Relaxed crystal structures

KSrFe4As4 (P4/mmm), relaxed in r2SCAN:
{"group": "P4/mmm", "cell": {"a": 3.943, "c": 13.363}, "sites": [["K", "1a", 0, 0, 0], ["Sr", "1d", 0.5, 0.5, 0.5], ["Fe", "4i", 0, 0.5, 0.26], ["As", "2g", 0, 0, 0.3686], ["As", "2h", 0.5, 0.5, 0.155]]}

Sr4LaFe4CrO15 (Cm), relaxed in r2SCAN:
{"group": "Cm", "cell": {"a": 16.291, "b": 5.421, "c": 6.646, "beta": 105.86}, "sites": [["Sr", "2a", 0, 0, 0], ["Sr", "2a", 0.1977, 0, 0.7985], ["Sr", "2a", 0.3987, 0, 0.6043], ["Sr", "2a", 0.5989, 0, 0.4022], ["La", "2a", 0.7975, 0, 0.2027], ["Fe", "2a", -0.0018, 0, 0.4989], ["Fe", "2a", 0.1988, 0, 0.3019], ["Fe", "2a", 0.5966, 0, 0.8991], ["Fe", "2a", 0.7994, 0, 0.7066], ["Cr", "2a", 0.3997, 0, 0.1025], ["O", "2a", 0.1011, 0, 0.3949], ["O", "2a", 0.299, 0, 0.2085], ["O", "2a", 0.499, 0, 0.0012], ["O", "2a", 0.699, 0, 0.8039], ["O", "2a", 0.8954, 0, 0.5994], ["O", "4b", 0.0482, 0.2459, 0.6975], ["O", "4b", 0.1525, 0.2519, 0.1025], ["O", "4b", 0.2486, 0.2522, 0.497], ["O", "4b", 0.3474, 0.2506, 0.9099], ["O", "4b", 0.4471, 0.2536, 0.3021]]}
